Relaxed surfaces of Y2Te3 (Fddd)

Miller indices refer to the conventional cell with roughly a = 8.8 Å, b = 12.3 Å, c = 26.2 Å. A slab's termination, or an adsorbate's site, needn't be the most stable one. Unless it was free, the lattice is the bulk crystal's, which may come from another functional.

A (010) slab with H2O added as an adsorbate (2 H, 1 O, 24 Te and 16 Y atoms), relaxed in r2SCAN with the first 20 atoms held:
43
Lattice="8.7658 0 0 -4.3829 13.095 0 0 0 24.5702" pbc="T T F"
Te 7.542 1.184 5.976
Te -0.967 5.364 5.976
Te 3.182 9.787 6.33
Te -0.99 9.856 6.33
Te 3.381 1.2 6.398
Te 3.193 5.348 6.398
Y 0.971 3.172 6.63
Y 5.604 3.376 6.63
Y 1.029 7.64 6.554
Y 1.162 12.003 6.554
Y -1.12 9.811 9.337
Y 3.311 9.831 9.337
Y 3.294 1.091 9.505
Y 3.28 5.456 9.505
Te 1.107 7.648 9.536
Te 5.46 7.64 9.483
Te -3.269 12.002 9.483
Te 1.085 11.995 9.536
Te 1.098 3.264 9.594
Te 5.477 3.284 9.594
Te -1.101 5.452 12.528
Te -1.104 9.833 12.472
Te 3.284 9.813 12.477
Te 3.271 1.093 12.592
Te 7.686 1.102 12.592
Te 3.31 5.45 12.583
Y 5.482 7.634 12.557
Y -3.307 12.02 12.572
Y 1.116 3.276 12.737
Y 5.468 3.256 12.735
Y 3.167 9.71 15.431
Y -0.974 9.914 15.427
Y -1.024 5.477 15.507
Y 7.605 1.169 15.652
Te 5.562 3.366 15.742
Te 5.57 7.746 15.674
Te -3.368 11.874 15.674
Te 1.022 3.292 15.752
Te 0.971 7.734 16.117
Te 1.224 11.884 16.163
O 7.839 0.814 18.008
H 7.335 0.014 18.226
H -0.032 0.684 18.342

A (103) slab (36 Te and 24 Y atoms), relaxed in r2SCAN:
60
Lattice="12.3401 0 0 0 18.5571 0 0 0 21.5586" pbc="T T F"
Te 1.438 4.627 7.191
Te 4.732 13.905 7.191
Te 10.845 1.592 7.259
Te 7.666 10.871 7.259
Te 4.699 1.411 7.65
Te 4.571 7.883 7.623
Te 1.471 10.69 7.65
Te 1.6 17.162 7.623
Te 7.808 4.474 7.72
Te 10.702 13.753 7.72
Y 1.518 1.635 7.772
Y 10.826 4.537 7.836
Te 10.845 7.67 7.769
Y 4.652 10.913 7.772
Y 7.684 13.816 7.836
Te 7.665 16.949 7.769
Y 7.868 1.492 7.918
Y 1.588 7.596 7.91
Y 10.642 10.77 7.918
Y 4.582 16.874 7.91
Y 4.679 7.731 10.635
Y 1.491 17.009 10.635
Te 1.513 1.557 10.729
Te 4.619 4.64 10.661
Y 7.713 4.608 10.746
Te 7.758 7.712 10.659
Te 4.657 10.835 10.729
Te 1.551 13.918 10.661
Y 10.797 13.887 10.746
Te 10.752 16.991 10.659
Y 4.627 1.527 10.813
Te 10.827 4.578 10.829
Y 1.543 10.806 10.813
Te 7.683 13.857 10.829
Te 7.721 1.495 10.897
Te 1.588 7.702 10.9
Y 10.849 7.683 10.924
Te 10.789 10.774 10.897
Te 4.582 16.98 10.9
Y 7.661 16.962 10.924
Y 4.472 4.643 13.641
Y 7.758 7.818 13.648
Y 1.698 13.922 13.641
Y 10.752 17.097 13.648
Y 1.514 1.598 13.723
Y 4.656 10.876 13.723
Te 4.532 1.661 13.838
Y 10.822 4.5 13.787
Te 4.675 7.743 13.79
Te 1.638 10.939 13.838
Y 7.688 13.779 13.787
Te 1.495 17.022 13.79
Te 7.641 4.724 13.909
Te 10.741 7.53 13.936
Te 10.869 14.002 13.909
Te 7.77 16.809 13.936
Te 1.496 4.543 14.3
Te 4.675 13.821 14.3
Te 10.902 1.508 14.367
Te 7.608 10.787 14.367

A (103) slab with H2O added as an adsorbate (2 H, 1 O, 36 Te and 24 Y atoms), relaxed in r2SCAN with the first 40 atoms held:
63
Lattice="12.3401 0 0 0 18.5571 0 0 0 21.5586" pbc="T T F"
Te 1.438 4.627 5.941
Te 4.732 13.905 5.941
Te 10.845 1.592 6.009
Te 7.666 10.871 6.009
Te 4.699 1.411 6.4
Te 4.571 7.883 6.373
Te 1.471 10.69 6.4
Te 1.6 17.162 6.373
Y 1.518 1.635 6.522
Te 7.808 4.474 6.47
Te 10.845 7.67 6.519
Y 4.652 10.913 6.522
Te 10.702 13.753 6.47
Te 7.665 16.949 6.519
Y 10.826 4.537 6.586
Y 7.684 13.816 6.586
Y 7.868 1.492 6.668
Y 1.588 7.596 6.66
Y 10.642 10.77 6.668
Y 4.582 16.874 6.66
Te 4.619 4.64 9.411
Y 4.679 7.731 9.385
Te 7.758 7.712 9.409
Te 1.551 13.918 9.411
Y 1.491 17.009 9.385
Te 10.752 16.991 9.409
Te 1.513 1.557 9.479
Y 7.713 4.608 9.496
Te 4.657 10.835 9.479
Y 10.797 13.887 9.496
Y 4.627 1.527 9.563
Te 7.721 1.495 9.647
Te 10.827 4.578 9.579
Te 1.588 7.702 9.65
Y 1.543 10.806 9.563
Te 10.789 10.774 9.647
Te 7.683 13.857 9.579
Te 4.582 16.98 9.65
Y 10.849 7.683 9.674
Y 7.661 16.962 9.674
Y 4.471 4.643 12.387
Y 7.753 7.797 12.394
Y 1.691 13.924 12.383
Y 10.759 17.109 12.393
Y 1.516 1.6 12.468
Y 10.824 4.5 12.533
Te 4.669 7.74 12.539
Y 4.649 10.876 12.461
Te 1.5 17.027 12.54
Te 4.532 1.662 12.59
Te 1.634 10.937 12.588
Y 7.736 13.83 12.628
Te 7.638 4.712 12.659
Te 10.735 7.526 12.687
Te 10.894 14.015 12.655
Te 7.776 16.86 12.682
Te 1.496 4.545 13.042
Te 10.909 1.514 13.126
Te 7.595 10.754 13.133
Te 4.65 13.818 13.061
O 7.675 13.726 15.015
H 7.655 12.777 15.223
H 6.832 14.08 15.331
